Relaxed structures from a DFT study of an ordered monolayer of the alkene C6H12 (Ge-H* + R-CH=CH2 → Ge-CH2CH2R*, R = butyl) on Ge(100)-(2×1), with one H on each dimer atom; 3.13 molecules per nm², 1 per cell

They can include metastable forms, forms that only their symmetry keeps from distorting, and reference structures, such as a clean host or a free molecule. Many lattices were held, and may come from another functional. Learned potentials proposed many of the starting structures, and made any amorphous part.

A free molecule (6 C and 12 H atoms), relaxed in rev-vdW-DF2:
18
pbc="F F F"
C 0.032 0.456 -3.246
C 0.318 -0.338 -2.212
C -0.485 -0.433 -0.951
C 0.312 -0.017 0.294
C -0.491 -0.14 1.59
C 0.306 0.279 2.824
H 0.666 0.494 -4.134
H -0.851 1.1 -3.241
H 1.216 -0.968 -2.256
H -1.391 0.192 -1.039
H -0.829 -1.476 -0.812
H 0.656 1.026 0.169
H 1.226 -0.635 0.369
H -1.404 0.477 1.509
H -0.836 -1.184 1.705
H -0.292 0.191 3.743
H 0.642 1.325 2.741
H 1.204 -0.348 2.947

A free molecule (6 C and 12 H atoms), relaxed in rev-vdW-DF2:
18
pbc="F F F"
C -0.912 -0.007 -2.725
C 0.374 -0.006 -2.367
C 0.912 -0.003 -0.965
C -0.124 0.001 0.156
C 0.511 0.005 1.548
C -0.523 0.006 2.673
H -1.722 -0.003 -1.992
H -1.203 -0.011 -3.776
H 1.136 -0.009 -3.155
H 1.578 -0.88 -0.844
H 1.582 0.873 -0.85
H -0.778 0.887 0.051
H -0.78 -0.883 0.057
H 1.17 -0.876 1.65
H 1.167 0.888 1.646
H -0.044 0.012 3.664
H -1.17 -0.886 2.618
H -1.174 0.893 2.612

A slab (6 C, 14 Ge and 18 H atoms), relaxed in rev-vdW-DF2 with the first 8 atoms held:
38
Lattice="5.6567 -5.6567 0 2.8284 2.8284 0 0 0 42" pbc="T T F"
H 4.811 -3.675 1
H 6.503 -1.982 1
H 1.98 -0.848 1.007
H 3.677 0.848 1.007
Ge 5.657 -2.828 1.937
Ge 2.828 0 1.937
Ge 4.243 -1.414 3.352
Ge 1.414 1.414 3.352
Ge 2.848 -2.847 4.805
Ge 8.465 -2.81 4.798
Ge 1.413 -1.407 6.181
Ge 7.073 -1.422 6.325
Ge 2.827 0.008 7.589
Ge 5.668 -2.847 7.822
Ge 4.162 -1.364 9.147
Ge 1.498 1.339 9.195
Ge 5.111 0.51 10.424
Ge 0.54 -0.525 10.507
H 5.468 0.132 11.891
H 5.706 -3.564 11.987
H 7.02 -1.593 12.256
C 0.292 -0.016 12.43
C 5.232 -4.339 12.622
H 1.315 0.015 12.85
H 2.591 1.987 12.938
H 4.987 -1.76 13.551
H 3.471 -2.594 13.876
C 5.223 -3.845 14.075
C 4.515 -2.498 14.23
H 6.266 -3.763 14.437
H 4.737 -4.601 14.72
H 4.246 0.144 15.044
H 2.729 -0.684 15.456
C 4.508 -1.935 15.651
C 3.792 -0.586 15.735
H 5.549 -1.83 16.009
H 4.023 -2.658 16.333
H 3.835 -0.159 16.749

A slab (6 C, 14 Ge and 18 H atoms), relaxed in rev-vdW-DF2 with the first 8 atoms held:
38
Lattice="5.6567 -5.6567 0 2.8284 2.8284 0 0 0 42" pbc="T T F"
H 4.811 -3.675 1
H 6.503 -1.982 1
H 1.98 -0.848 1.007
H 3.677 0.848 1.007
Ge 5.657 -2.828 1.937
Ge 2.828 0 1.937
Ge 4.243 -1.414 3.352
Ge 1.414 1.414 3.352
Ge 2.846 -2.846 4.803
Ge 8.465 -2.81 4.796
Ge 1.411 -1.408 6.178
Ge 7.071 -1.421 6.319
Ge 2.824 0.007 7.586
Ge 5.666 -2.844 7.815
Ge 4.162 -1.361 9.141
Ge 1.496 1.344 9.188
Ge 5.109 0.516 10.416
Ge 0.53 -0.515 10.501
H 5.489 0.13 11.881
H 5.851 -3.589 12.157
C 0.292 -0.082 12.442
H 7.116 -1.51 12.466
C 5.351 -4.37 12.764
H 1.312 -0.162 12.859
H 2.532 1.928 12.892
H 5.486 -1.902 13.84
H 3.062 -2.659 13.876
H 3.549 -0.218 14.221
C 5.515 -4.011 14.251
H 6.585 -4.135 14.504
C 5.096 -2.581 14.616
C 3.597 -2.331 14.783
H 4.977 -4.745 14.877
C 3.24 -0.869 15.056
H 2.152 -0.748 15.191
H 3.219 -2.955 15.61
H 5.601 -2.293 15.556
H 3.732 -0.493 15.969

A slab (6 C, 14 Ge and 18 H atoms), relaxed in rev-vdW-DF2 with the first 8 atoms held:
38
Lattice="5.6567 -5.6567 0 2.8284 2.8284 0 0 0 42" pbc="T T F"
H 4.811 -3.675 1
H 6.503 -1.982 1
H 1.98 -0.848 1.007
H 3.677 0.848 1.007
Ge 5.657 -2.828 1.937
Ge 2.828 0 1.937
Ge 4.243 -1.414 3.352
Ge 1.414 1.414 3.352
Ge 2.848 -2.846 4.793
Ge 8.466 -2.811 4.807
Ge 4.247 1.404 6.178
Ge 4.235 -4.233 6.319
Ge 2.835 -0.014 7.586
Ge 5.638 -2.808 7.814
Ge 1.497 1.369 9.124
Ge 4.154 -1.346 9.205
Ge 0.54 -0.495 10.402
Ge 5.105 0.521 10.514
H 0.171 -0.078 11.857
H 5.742 -1.994 12.249
C 5.215 0.106 12.471
H 4.235 -3.798 12.81
H 4.151 0.034 12.763
C 5.977 -1.142 12.915
H 2.781 -1.819 12.97
H 7.502 -3.43 13.358
H 6.037 -4.249 13.881
C 6.942 -3.742 14.257
H 4.587 -1.909 14.375
C 5.619 -1.511 14.369
H 2.376 0.03 14.462
H 5.582 -0.584 14.971
C 6.554 -2.508 15.074
C 2.13 0.923 15.058
H 7.478 -1.987 15.383
H 3.079 1.381 15.384
H 6.069 -2.833 16.014
H 1.598 0.585 15.963
